Relaxed structures from a DFT study of N on O's site in a stack of amorphous SiO2 between Mo(110) electrodes with 1.8 more O per nm²

They can include metastable forms and reference structures, such as a clean host or a free molecule. Learned potentials proposed many of the starting structures, and made any amorphous part.

A periodic cell (Mo80NO87Si42), relaxed in r2SCAN:
210
Lattice="10.3305 0 0 -0.961 10.8722 0 0.6395 -0.0669 28.3016" pbc="T T T"
Mo 8.197 0.4 0.032
Mo 0.243 2.478 0.006
Mo 7.997 3.073 0.028
Mo 5.293 3.768 0.011
Mo 2.776 4.265 -0.003
Mo 2.412 7.173 0.034
Mo -0.279 7.733 -0.002
Mo 2.084 9.803 0.045
Mo -0.441 10.726 0.043
Mo 2.967 1.686 0.08
Mo 7.697 5.781 0.132
Mo 7.323 8.501 0.089
Mo 3.424 10.844 2.135
Mo 1.688 0.713 2.241
Mo 9.368 1.359 2.19
Mo 6.737 2.063 2.172
Mo 4.145 2.71 2.206
Mo 1.446 3.417 2.185
Mo 9.15 4.08 2.214
Mo 6.509 4.77 2.188
Mo 3.862 5.447 2.151
Mo 1.203 6.129 2.207
Mo 8.914 6.794 2.185
Mo 6.215 7.501 2.156
Mo 3.624 8.153 2.184
Mo 0.974 8.868 2.163
Mo 8.675 9.51 2.155
Mo 6.007 10.24 2.162
Mo 8.184 0.358 4.397
Mo 5.549 1.017 4.415
Mo 2.897 1.693 4.405
Mo 0.246 2.406 4.445
Mo 7.949 3.057 4.414
Mo 5.301 3.737 4.429
Mo 2.659 4.42 4.411
Mo 0.016 5.114 4.448
Mo 7.699 5.777 4.409
Mo 5.045 6.461 4.406
Mo 2.414 7.149 4.404
Mo -0.222 7.822 4.417
Mo 7.463 8.508 4.392
Mo 4.82 9.178 4.379
Mo 2.174 9.863 4.413
Mo -0.471 10.551 4.417
Mo 4.375 0.023 6.571
Mo 1.465 3.398 6.645
Mo 6.494 4.736 6.616
Mo 3.818 5.462 6.629
Mo 6.258 7.49 6.567
Mo 0.976 8.831 6.619
Mo 6.036 10.173 6.632
Mo 1.682 0.704 6.676
Mo 9.38 1.375 6.688
Mo 6.739 2.049 6.672
Mo 4.078 2.733 6.664
Mo 9.13 4.09 6.677
Mo 1.214 6.118 6.696
Mo 8.883 6.839 6.663
Mo 3.61 8.163 6.653
Mo 8.663 9.533 6.656
Mo 5.556 0.973 8.717
Mo 5.127 6.453 8.677
Mo 4.825 9.251 8.744
Mo 2.178 9.854 8.749
Mo 8.233 0.431 8.819
Mo 2.958 1.608 8.771
Mo -0.048 5.019 8.759
Mo 7.663 5.894 8.751
Mo -0.207 7.908 8.824
Mo 0.172 2.503 8.915
Mo 7.833 3.054 8.877
Mo 5.229 3.902 8.9
Mo 2.606 4.311 8.937
Mo 2.464 7.191 8.913
Mo -0.421 10.415 8.861
Mo 7.384 8.533 8.983
O 1.854 2.719 10.023
O 9.21 6.084 10.234
O 9.812 0.761 10.321
O 4.088 6.981 10.439
O 6.511 3.294 10.542
O 7.338 8.513 10.828
Si 1.244 9.161 10.843
Si 4.31 5.384 10.882
O 0.694 7.567 11.016
O 2.774 5.014 11.364
Si 9.853 6.561 11.682
Si 9.837 0.681 11.987
Si 6.587 4.014 12.015
O 5.366 5.077 12.114
O 8.173 4.469 12.263
O 0.36 5.326 12.334
O 1.356 9.631 12.369
O 0.973 1.089 12.456
Si 7.705 8.658 12.45
O 8.566 10.071 12.46
O 8.88 1.843 12.57
O 8.857 7.428 12.583
Si 1.862 4.807 12.688
O 3.861 9.788 13.093
O 2.042 3.281 13.16
O 6.707 2.989 13.3
Si 8.358 3.174 13.319
N 6.429 8.642 13.419
Si 2.352 10.086 13.559
Si 1.767 1.768 13.672
O 3.042 0.8 13.902
O 2.4 5.713 13.894
Si 5.128 9.334 14.087
O 9.209 3.53 14.64
O 1.955 9.175 14.848
O 5.342 10.778 14.877
O 0.919 1.934 15.054
O 4.397 8.334 15.18
O 5.427 2.414 15.502
Si 2.408 5.363 15.481
Si 0.085 3.175 15.715
O 3.777 4.548 15.778
Si 2.939 8.328 15.838
Si 6.262 1.073 15.935
O 1.09 4.458 15.877
O 2.385 6.825 16.163
O 7.791 1.462 16.306
Si 4.951 3.654 16.423
O 6.292 4.508 16.836
O 9.79 2.723 17.161
O 2.934 9.109 17.259
O 5.589 0.65 17.353
O 5.221 6.831 17.427
Si 8.729 1.541 17.61
O 4.34 3.021 17.787
O 0.453 9.694 17.846
O 9.515 0.155 17.853
Si 6.394 5.74 17.877
O 7.941 6.21 18.095
O 3.158 0.736 18.154
Si 1.99 10.002 18.192
Si 4.566 1.506 18.281
Si 9.459 10.019 18.704
O 2.897 6.167 18.947
Si 4.457 6.633 18.877
O 8.711 8.599 18.914
O 7.841 1.725 18.987
O 0.183 6.62 19.076
Si 8.92 7.011 19.141
O 5.589 5.496 19.321
O 5.259 1.544 19.745
O 4.646 7.998 19.681
O 2.339 9.626 19.705
Si 1.568 6.299 19.898
Si 6.783 1.09 20.07
O -0.445 10.701 20.125
O 5.816 10.336 20.17
O 8.392 6.681 20.632
O 1.342 4.916 20.713
Si 5.186 8.992 20.814
O 1.922 7.42 21.013
Si 2.34 8.978 21.158
O 7.149 1.637 21.545
O 6.388 8.265 21.61
O 3.85 9.218 21.747
Si -0.18 10.519 21.716
Si 7.427 7.041 21.857
O 1.17 9.676 22.023
Si 1.23 4.37 22.218
O 8.789 9.802 22.246
O 6.602 5.736 22.276
O 10.243 3.423 22.372
O 0.998 1.031 22.522
O 2.489 3.386 22.604
Si 7.419 1.539 23.114
O 4.867 4.195 23.219
O 8.311 7.447 23.157
Si 10.355 2.071 23.279
O 1.218 5.596 23.288
O 8.972 1.255 23.436
Si 5.771 5.46 23.612
Si 8.447 8.989 23.598
O 7.189 2.986 23.768
Si 3.54 3.532 23.818
O 6.496 0.453 23.885
O 4.846 6.694 24.056
O 9.781 9.205 24.504
O 7.119 9.373 24.455
O 3.964 2.241 24.708
O 0.502 2.561 24.759
Si 1.755 5.655 24.836
O 4.395 9.101 24.758
O 2.935 4.553 24.915
O 6.745 5.186 24.905
Si 5.705 10.066 24.894
O 2.455 7.138 25.062
Si 4.048 7.564 25.147
Si 7.21 3.673 25.207
O 0.447 5.093 25.705
O 8.64 3.522 25.963
Si 10.355 3.467 26.055
Si 9.864 9.27 26.087
O 6.075 2.952 26.152
Si 4.458 2.341 26.283
O 5.755 10.475 26.475
O 4.609 7.378 26.701
O 9.236 7.906 26.741
O 9.112 10.575 26.712
O 1.016 9.356 26.812
O 2.44 5.549 27.2
Mo 5.454 9.073 28.131
Mo 6.172 0.843 28.205
Mo 0.728 5.107 28.242
Mo 5.721 6.326 28.29

A periodic cell (Mo80NO87Si42), relaxed in r2SCAN:
210
Lattice="10.3305 0 0 -0.961 10.8722 0 0.6395 -0.0669 28.3016" pbc="T T T"
Mo 8.025 3.103 0.037
Mo 5.352 3.771 0.037
Mo 2.804 4.292 0.039
Mo 5.142 6.438 0.019
Mo 2.48 7.189 0.046
Mo 7.394 8.555 0.035
Mo -0.425 10.68 0.024
Mo 8.191 0.467 0.113
Mo 2.985 1.714 0.087
Mo 7.777 5.88 0.08
Mo -0.059 7.791 0.055
Mo 2.136 9.866 0.145
Mo 9.407 1.378 2.202
Mo 6.763 2.097 2.222
Mo 4.176 2.724 2.227
Mo 1.482 3.421 2.203
Mo 9.179 4.101 2.212
Mo 6.547 4.787 2.207
Mo 3.909 5.46 2.175
Mo 1.25 6.128 2.234
Mo 8.94 6.805 2.181
Mo 6.268 7.514 2.17
Mo 3.666 8.169 2.22
Mo 1.013 8.867 2.22
Mo 8.717 9.521 2.168
Mo 6.05 10.251 2.179
Mo 3.457 10.863 2.16
Mo 1.71 0.72 2.254
Mo 8.227 0.377 4.43
Mo 5.597 1.044 4.446
Mo 2.94 1.707 4.438
Mo 8.002 3.079 4.429
Mo 2.711 4.432 4.437
Mo 7.746 5.803 4.422
Mo 5.094 6.483 4.43
Mo 2.47 7.158 4.434
Mo -0.178 7.844 4.437
Mo 7.5 8.529 4.415
Mo 4.865 9.2 4.422
Mo -0.434 10.575 4.449
Mo 0.287 2.42 4.469
Mo 5.348 3.763 4.455
Mo 0.057 5.135 4.46
Mo 2.225 9.883 4.453
Mo 4.404 0.013 6.624
Mo 6.545 4.758 6.64
Mo 6.313 7.509 6.608
Mo 1.046 8.862 6.638
Mo 1.72 0.722 6.706
Mo 9.413 1.391 6.72
Mo 6.777 2.06 6.722
Mo 4.136 2.732 6.704
Mo 1.493 3.416 6.671
Mo 9.174 4.114 6.691
Mo 3.876 5.479 6.663
Mo 1.259 6.13 6.702
Mo 8.922 6.849 6.668
Mo 3.666 8.163 6.681
Mo 8.718 9.552 6.694
Mo 6.07 10.201 6.685
Mo 5.199 6.47 8.735
Mo 3.015 1.622 8.78
Mo 0.023 5.076 8.795
Mo 7.746 5.879 8.791
Mo -0.197 7.863 8.837
Mo 4.882 9.313 8.775
Mo 2.242 9.903 8.786
Mo 8.287 0.41 8.863
Mo 5.665 1.055 8.887
Mo 0.216 2.515 8.921
Mo 7.918 3.112 8.905
Mo 5.257 3.905 8.878
Mo 2.636 4.351 8.943
Mo 2.546 7.25 8.928
Mo -0.385 10.391 8.867
Mo 7.405 8.559 9.062
O 1.89 2.716 10.017
O 9.409 6.245 10.277
O 9.83 0.606 10.373
O 6.271 2.85 10.472
O 4.193 6.911 10.522
Si 1.213 8.692 10.825
Si 4.317 5.294 10.889
O 7.335 8.39 10.893
O 2.747 4.978 11.326
O 1.669 9.875 11.843
Si 6.481 3.631 11.928
Si 9.879 6.439 11.871
O 0.78 7.499 11.863
Si 9.853 0.422 12.031
O 8.115 3.978 12.012
O 5.352 4.792 12.076
O 0.274 5.039 12.334
O 8.797 9.757 12.449
O 0.903 1.038 12.516
Si 7.729 8.479 12.526
Si 1.839 4.686 12.646
O 8.714 1.383 12.655
O 8.662 7.091 12.694
O 3.987 9.803 12.972
O 2.139 3.177 13.106
Si 8.286 2.826 13.237
O 6.626 2.722 13.293
Si 2.432 10.067 13.268
N 6.5 8.689 13.526
Si 1.808 1.695 13.658
O 3.085 0.72 13.799
O 2.347 5.628 13.837
Si 5.125 9.323 14.09
O 1.885 9.024 14.402
O 9.188 3.296 14.493
O 5.214 10.729 14.964
O 1.015 1.898 15.07
O 4.289 8.281 15.065
Si 2.281 5.353 15.434
O 5.208 2.374 15.516
Si 10.374 3.088 15.632
Si 2.776 8.329 15.587
O 0.948 4.448 15.788
O 3.633 4.559 15.846
Si 6.099 1.071 15.961
O 2.223 6.854 16.043
O 7.616 1.544 16.288
Si 4.79 3.622 16.458
O 6.178 4.416 16.851
O 2.683 9.289 16.896
O 9.729 2.65 17.074
O 5.169 6.768 17.325
O 5.48 0.663 17.412
Si 8.592 1.559 17.564
O 0.264 9.88 17.666
O 9.243 0.106 17.823
O 4.184 2.996 17.831
Si 6.333 5.693 17.832
O 7.892 6.141 18.033
Si 1.82 9.994 18.039
O 3.092 0.681 18.351
Si 4.472 1.504 18.365
Si 9.301 10.027 18.61
Si 4.404 6.648 18.783
O 8.684 8.543 18.8
O 2.846 6.178 18.895
O 7.768 1.83 18.968
O 0.131 6.556 19.08
Si 8.867 6.962 19.076
O 5.532 5.535 19.292
O 2.087 9.236 19.426
O 4.619 8.07 19.48
O 5.215 1.601 19.802
Si 1.535 6.248 19.883
Si 6.751 1.144 20.057
O 5.797 10.386 20.071
O 9.714 10.686 20.052
O 8.29 6.68 20.557
O 1.354 4.848 20.687
Si 5.121 9.038 20.652
O 1.904 7.321 21.049
Si 2.237 8.907 20.984
O 7.157 1.619 21.547
O 6.274 8.278 21.494
O 3.74 9.297 21.504
Si -0.271 10.502 21.628
Si 7.297 7.042 21.755
O 1.1 9.671 21.831
Si 1.236 4.32 22.202
O 6.462 5.746 22.181
O 8.748 9.772 22.25
O 10.235 3.389 22.355
O 0.945 0.995 22.459
O 2.491 3.338 22.614
Si 7.404 1.528 23.12
O 8.166 7.42 23.073
O 4.869 4.163 23.247
Si 10.333 2.036 23.259
O 1.213 5.546 23.274
O 8.951 1.219 23.449
Si 5.747 5.462 23.581
Si 8.34 8.937 23.565
O 7.208 2.984 23.764
Si 3.54 3.494 23.833
O 6.447 0.469 23.89
O 4.82 6.679 24.07
O 7.016 9.343 24.407
O 9.628 9.037 24.552
O 3.974 2.213 24.732
O 0.489 2.527 24.738
O 4.317 9.097 24.723
O 6.802 5.227 24.818
Si 1.753 5.621 24.817
O 2.932 4.523 24.92
Si 5.627 10.06 24.878
O 2.43 7.106 25.06
Si 4.015 7.558 25.149
Si 7.232 3.716 25.18
O 0.471 5.061 25.716
Si 10.367 3.435 26.048
O 8.65 3.55 25.961
O 6.067 3.064 26.134
Si 9.755 8.973 26.127
Si 4.503 2.349 26.295
O 5.696 10.442 26.463
O 4.6 7.408 26.702
O 9.271 7.557 26.822
O 0.902 9.256 26.754
O 8.823 10.074 26.93
O 2.488 5.555 27.219
Mo 5.517 9.091 28.133
Mo 6.183 0.859 28.214
Mo 0.909 2.378 28.29
Mo 0.787 5.073 28.261

A periodic cell (Mo80NO87Si42), relaxed in r2SCAN:
210
Lattice="10.3305 0 0 -0.961 10.8722 0 0.6395 -0.0669 28.3016" pbc="T T T"
Mo 8.049 3.114 0.029
Mo 5.366 3.792 0.043
Mo 2.816 4.312 0.036
Mo 5.151 6.459 0.015
Mo 2.499 7.208 0.036
Mo -0.051 7.816 0.036
Mo 7.417 8.571 0.032
Mo -0.416 10.694 0.025
Mo 8.208 0.492 0.107
Mo 2.999 1.735 0.08
Mo 7.796 5.898 0.085
Mo 2.147 9.879 0.144
Mo 4.439 0.015 2.154
Mo 9.426 1.405 2.2
Mo 6.783 2.118 2.219
Mo 4.195 2.751 2.227
Mo 1.512 3.443 2.195
Mo 9.195 4.124 2.212
Mo 6.567 4.81 2.195
Mo 3.931 5.492 2.177
Mo 1.269 6.15 2.223
Mo 8.959 6.828 2.182
Mo 6.288 7.539 2.166
Mo 3.684 8.192 2.213
Mo 1.038 8.887 2.211
Mo 8.738 9.546 2.161
Mo 6.069 10.275 2.173
Mo 1.73 0.745 2.252
Mo 8.245 0.405 4.426
Mo 5.615 1.073 4.436
Mo 2.964 1.734 4.433
Mo 8.017 3.112 4.422
Mo 2.723 4.458 4.435
Mo 0.092 5.148 4.439
Mo 7.765 5.835 4.427
Mo 5.118 6.494 4.422
Mo 2.493 7.186 4.431
Mo -0.155 7.868 4.433
Mo 7.51 8.562 4.41
Mo 4.882 9.22 4.423
Mo 2.245 9.906 4.444
Mo -0.402 10.594 4.433
Mo 0.304 2.438 4.466
Mo 5.375 3.789 4.454
Mo 4.409 0.031 6.627
Mo 8.973 6.84 6.617
Mo 6.332 7.551 6.627
Mo 1.063 8.881 6.636
Mo 1.735 0.743 6.692
Mo 9.44 1.436 6.69
Mo 6.795 2.095 6.727
Mo 4.158 2.764 6.689
Mo 1.524 3.452 6.658
Mo 9.198 4.133 6.685
Mo 6.567 4.806 6.658
Mo 3.914 5.513 6.668
Mo 1.281 6.151 6.705
Mo 3.687 8.186 6.669
Mo 8.726 9.591 6.689
Mo 6.063 10.261 6.679
Mo 3.025 1.673 8.772
Mo 0.031 5.093 8.782
Mo 7.761 5.954 8.797
Mo 5.224 6.52 8.793
Mo -0.155 7.901 8.837
Mo 7.528 8.556 8.752
Mo 4.951 9.396 8.845
Mo 2.305 9.944 8.782
Mo 8.291 0.475 8.922
Mo 5.566 1.183 8.886
Mo 0.221 2.509 8.901
Mo 7.926 3.07 8.894
Mo 5.268 3.934 8.897
Mo 2.642 4.386 8.922
Mo 2.599 7.293 8.927
Mo -0.356 10.427 8.856
O 1.883 2.742 10.011
O 6.567 9.763 10.048
O 9.417 6.241 10.291
O 9.933 0.644 10.402
O 6.283 2.852 10.499
O 4.205 6.887 10.594
Si 1.244 8.654 10.805
Si 4.32 5.265 10.911
O 2.747 4.935 11.355
O 1.729 9.862 11.802
Si 9.893 6.438 11.851
O 0.711 7.566 11.941
Si 9.815 0.383 12.012
Si 6.474 3.611 11.959
O 8.107 3.974 12.078
O 5.336 4.758 12.126
O 8.623 9.66 12.248
O 0.261 5.058 12.361
O 8.694 1.352 12.636
Si 1.811 4.617 12.637
O 8.592 7.047 12.66
O 0.829 0.738 12.77
Si 7.788 8.435 12.851
O 1.954 3.062 13.019
O 4.008 9.782 13.003
Si 2.438 10.062 13.243
O 6.622 2.676 13.319
Si 8.278 2.79 13.258
N 6.453 8.602 13.645
Si 1.779 1.615 13.711
O 3.124 0.72 13.784
O 2.362 5.493 13.859
Si 5.067 9.314 14.168
O 1.862 9.024 14.376
O 9.213 3.209 14.511
O 5.228 10.711 15.012
O 4.238 8.265 15.111
O 1.079 1.879 15.162
O 5.182 2.365 15.549
Si 2.256 5.313 15.46
Si 2.706 8.318 15.588
Si 10.383 3.045 15.676
O 0.92 4.426 15.832
O 3.612 4.557 15.922
Si 6.08 1.071 15.998
O 2.154 6.838 16.009
O 7.594 1.549 16.314
Si 4.779 3.614 16.503
O 6.172 4.404 16.876
O 2.616 9.281 16.888
O 9.719 2.62 17.111
O 5.182 6.768 17.329
O 5.458 0.641 17.436
Si 8.565 1.549 17.598
O 0.222 9.886 17.671
O 9.192 0.084 17.846
O 4.19 2.984 17.878
Si 6.334 5.687 17.852
O 7.895 6.129 18.046
Si 1.777 9.993 18.047
O 3.062 0.679 18.347
Si 4.451 1.483 18.396
Si 9.268 10.022 18.632
Si 4.403 6.659 18.783
O 8.668 8.532 18.814
O 2.845 6.19 18.88
O 7.735 1.833 18.989
O 0.133 6.556 19.078
Si 8.868 6.952 19.093
O 5.524 5.544 19.305
O 2.067 9.237 19.427
O 4.613 8.088 19.467
O 5.186 1.56 19.835
Si 1.539 6.245 19.881
Si 6.734 1.138 20.09
O 5.808 10.382 20.096
O 9.701 10.691 20.058
O 8.302 6.669 20.574
O 1.366 4.842 20.676
Si 5.119 9.032 20.66
O 1.908 7.318 21.044
Si 2.228 8.905 20.986
O 6.268 8.257 21.488
O 3.732 9.295 21.5
O 7.14 1.636 21.564
Si -0.281 10.504 21.637
Si 7.303 7.035 21.77
O 1.088 9.665 21.829
Si 1.246 4.317 22.197
O 6.478 5.735 22.189
O 8.732 9.774 22.241
O 10.244 3.387 22.341
O 0.945 0.994 22.466
O 2.5 3.336 22.607
Si 7.402 1.546 23.138
O 8.167 7.43 23.084
O 4.873 4.166 23.244
Si 10.334 2.042 23.261
O 1.224 5.549 23.259
O 8.952 1.224 23.444
Si 5.748 5.466 23.587
Si 8.335 8.951 23.571
O 7.225 3.005 23.772
Si 3.545 3.496 23.831
O 6.444 0.488 23.903
O 4.821 6.693 24.051
O 7.008 9.356 24.402
O 9.63 9.072 24.541
O 3.981 2.216 24.727
O 0.488 2.541 24.734
O 4.316 9.109 24.714
O 6.797 5.242 24.828
Si 1.758 5.629 24.807
O 2.937 4.53 24.911
Si 5.622 10.073 24.884
O 2.434 7.115 25.042
Si 4.019 7.568 25.14
Si 7.239 3.735 25.192
O 0.476 5.073 25.698
O 8.659 3.572 25.967
O 6.073 3.073 26.132
Si 10.379 3.452 26.052
Si 9.767 9.01 26.118
Si 4.511 2.354 26.292
O 5.695 10.455 26.465
O 4.609 7.413 26.685
O 0.916 9.291 26.739
O 9.295 7.587 26.804
O 8.829 10.105 26.918
O 2.496 5.57 27.212
Mo 5.534 9.107 28.135
Mo 6.195 0.884 28.217
Mo 0.924 2.399 28.283
Mo 0.804 5.098 28.269

A periodic cell (Mo80NO87Si42), relaxed in r2SCAN:
210
Lattice="10.3305 0 0 -0.961 10.8722 0 0.6395 -0.0669 28.3016" pbc="T T T"
Mo 8.055 3.141 0.039
Mo 5.373 3.814 0.04
Mo 2.825 4.325 0.029
Mo 5.166 6.472 0.017
Mo 2.507 7.228 0.038
Mo -0.023 7.838 0.045
Mo 7.413 8.598 0.038
Mo -0.396 10.711 0.017
Mo 8.221 0.509 0.107
Mo 3.007 1.749 0.092
Mo 7.807 5.922 0.076
Mo 2.169 9.905 0.149
Mo 4.452 0.032 2.158
Mo 9.442 1.422 2.197
Mo 6.798 2.141 2.216
Mo 4.21 2.773 2.224
Mo 1.519 3.465 2.198
Mo 9.207 4.145 2.209
Mo 6.579 4.831 2.203
Mo 3.943 5.51 2.175
Mo 1.283 6.165 2.228
Mo 8.969 6.847 2.18
Mo 6.301 7.557 2.171
Mo 3.696 8.21 2.215
Mo 1.045 8.903 2.21
Mo 8.751 9.565 2.162
Mo 6.082 10.295 2.18
Mo 1.742 0.762 2.251
Mo 8.258 0.427 4.424
Mo 5.629 1.099 4.435
Mo 2.98 1.755 4.432
Mo 8.032 3.131 4.423
Mo 2.748 4.479 4.439
Mo 0.097 5.177 4.442
Mo 7.775 5.86 4.436
Mo 5.128 6.523 4.429
Mo 2.504 7.208 4.428
Mo -0.14 7.888 4.43
Mo 7.53 8.577 4.412
Mo 4.906 9.238 4.433
Mo 2.264 9.925 4.445
Mo -0.394 10.614 4.439
Mo 0.324 2.461 4.457
Mo 5.389 3.809 4.452
Mo 4.438 0.057 6.61
Mo 1.54 3.467 6.65
Mo 1.085 8.901 6.636
Mo 1.76 0.768 6.694
Mo 9.455 1.451 6.702
Mo 6.816 2.127 6.727
Mo 4.186 2.779 6.695
Mo 9.218 4.162 6.666
Mo 6.57 4.832 6.664
Mo 3.922 5.529 6.653
Mo 1.302 6.178 6.69
Mo 8.972 6.877 6.653
Mo 6.363 7.575 6.664
Mo 3.719 8.193 6.694
Mo 8.745 9.622 6.677
Mo 6.082 10.289 6.654
Mo 3.074 1.66 8.763
Mo 0.08 5.127 8.763
Mo 7.844 5.888 8.845
Mo -0.154 7.921 8.826
Mo 7.455 8.686 8.822
Mo 4.882 9.452 8.784
Mo 2.3 9.961 8.779
Mo 8.331 0.43 8.877
Mo 5.718 1.132 8.911
Mo 0.238 2.561 8.892
Mo 7.968 3.209 8.899
Mo 5.277 3.979 8.887
Mo 2.672 4.393 8.913
Mo 5.226 6.552 8.889
Mo 2.612 7.276 8.946
Mo -0.344 10.436 8.856
O 1.926 2.723 9.973
O 6.861 7.226 10.057
O 9.479 6.294 10.27
O 9.941 0.709 10.387
O 6.285 2.851 10.467
O 4.087 6.869 10.648
Si 1.244 8.666 10.793
Si 4.251 5.246 10.934
O 2.702 4.84 11.372
Si 9.898 6.471 11.849
O 1.726 9.882 11.78
Si 6.452 3.601 11.939
Si 9.744 0.35 11.973
O 0.718 7.593 11.953
O 8.407 9.635 12.031
O 8.08 3.974 12.074
O 5.308 4.741 12.11
O 0.22 5.08 12.372
O 8.671 1.365 12.607
Si 1.732 4.527 12.627
O 8.584 7.052 12.643
Si 7.687 8.387 12.743
O 0.715 0.523 12.873
O 1.714 2.945 12.927
O 3.978 9.796 13.007
Si 2.406 10.066 13.235
O 6.588 2.663 13.297
Si 8.245 2.788 13.252
N 6.404 8.566 13.618
Si 1.658 1.528 13.705
O 3.058 0.722 13.768
O 2.363 5.32 13.864
Si 5.034 9.291 14.16
O 1.83 9.021 14.361
O 9.164 3.197 14.521
O 5.214 10.677 15.019
O 4.198 8.237 15.09
O 1.013 1.841 15.169
Si 2.233 5.251 15.469
O 5.17 2.339 15.566
Si 2.665 8.286 15.563
Si 10.333 3.019 15.687
O 0.888 4.385 15.856
O 2.113 6.797 15.946
Si 6.062 1.036 16.007
O 3.591 4.531 15.976
O 7.575 1.511 16.322
Si 4.772 3.586 16.528
O 6.163 4.384 16.888
O 2.574 9.223 16.882
O 9.678 2.605 17.127
O 5.183 6.758 17.32
O 5.44 0.596 17.442
Si 8.534 1.527 17.614
O 0.193 9.848 17.679
O 9.17 0.069 17.876
O 4.199 2.951 17.906
Si 6.328 5.675 17.853
Si 1.751 9.962 18.038
O 7.889 6.115 18.05
O 3.032 0.654 18.308
Si 4.431 1.439 18.4
Si 9.25 10.004 18.652
Si 4.399 6.662 18.772
O 8.645 8.517 18.848
O 2.838 6.197 18.866
O 7.693 1.822 18.994
O 0.129 6.548 19.075
Si 8.861 6.934 19.102
O 5.513 5.545 19.305
O 4.613 8.093 19.45
O 2.065 9.236 19.428
O 5.147 1.492 19.849
Si 1.537 6.24 19.875
Si 6.708 1.119 20.103
O 5.825 10.367 20.125
O 9.703 10.682 20.067
O 8.308 6.63 20.584
O 1.375 4.836 20.671
Si 5.122 9.013 20.662
O 1.904 7.311 21.04
Si 2.228 8.898 20.987
O 6.265 8.222 21.479
O 3.735 9.275 21.501
O 7.109 1.651 21.567
Si -0.277 10.496 21.645
Si 7.306 7.01 21.773
O 1.093 9.658 21.835
Si 1.251 4.315 22.192
O 6.486 5.71 22.202
O 8.736 9.763 22.247
O 10.25 3.384 22.331
O 0.949 0.986 22.473
O 2.503 3.333 22.61
Si 7.396 1.553 23.135
O 8.164 7.419 23.086
Si 10.333 2.042 23.255
O 4.874 4.16 23.257
O 1.225 5.547 23.255
O 8.948 1.224 23.422
Si 5.749 5.459 23.6
Si 8.33 8.94 23.572
O 7.236 3.011 23.777
Si 3.543 3.494 23.838
O 6.442 0.494 23.901
O 4.828 6.693 24.056
O 7.002 9.355 24.396
O 9.621 9.053 24.549
O 3.979 2.219 24.741
O 0.48 2.545 24.729
O 4.314 9.112 24.708
O 6.792 5.238 24.847
Si 1.759 5.635 24.803
O 2.933 4.531 24.913
Si 5.62 10.078 24.88
O 2.439 7.119 25.035
Si 4.023 7.572 25.14
Si 7.247 3.733 25.201
O 0.479 5.082 25.7
O 8.668 3.579 25.972
O 6.091 3.053 26.141
Si 10.386 3.457 26.052
Si 9.762 9.004 26.125
Si 4.513 2.371 26.304
O 5.693 10.465 26.459
O 4.614 7.428 26.687
O 0.914 9.287 26.731
O 9.284 7.59 26.826
O 8.837 10.114 26.92
O 2.505 5.589 27.211
Mo 5.551 9.128 28.133
Mo 6.221 0.903 28.216
Mo 0.941 2.413 28.284
Mo 0.812 5.114 28.263
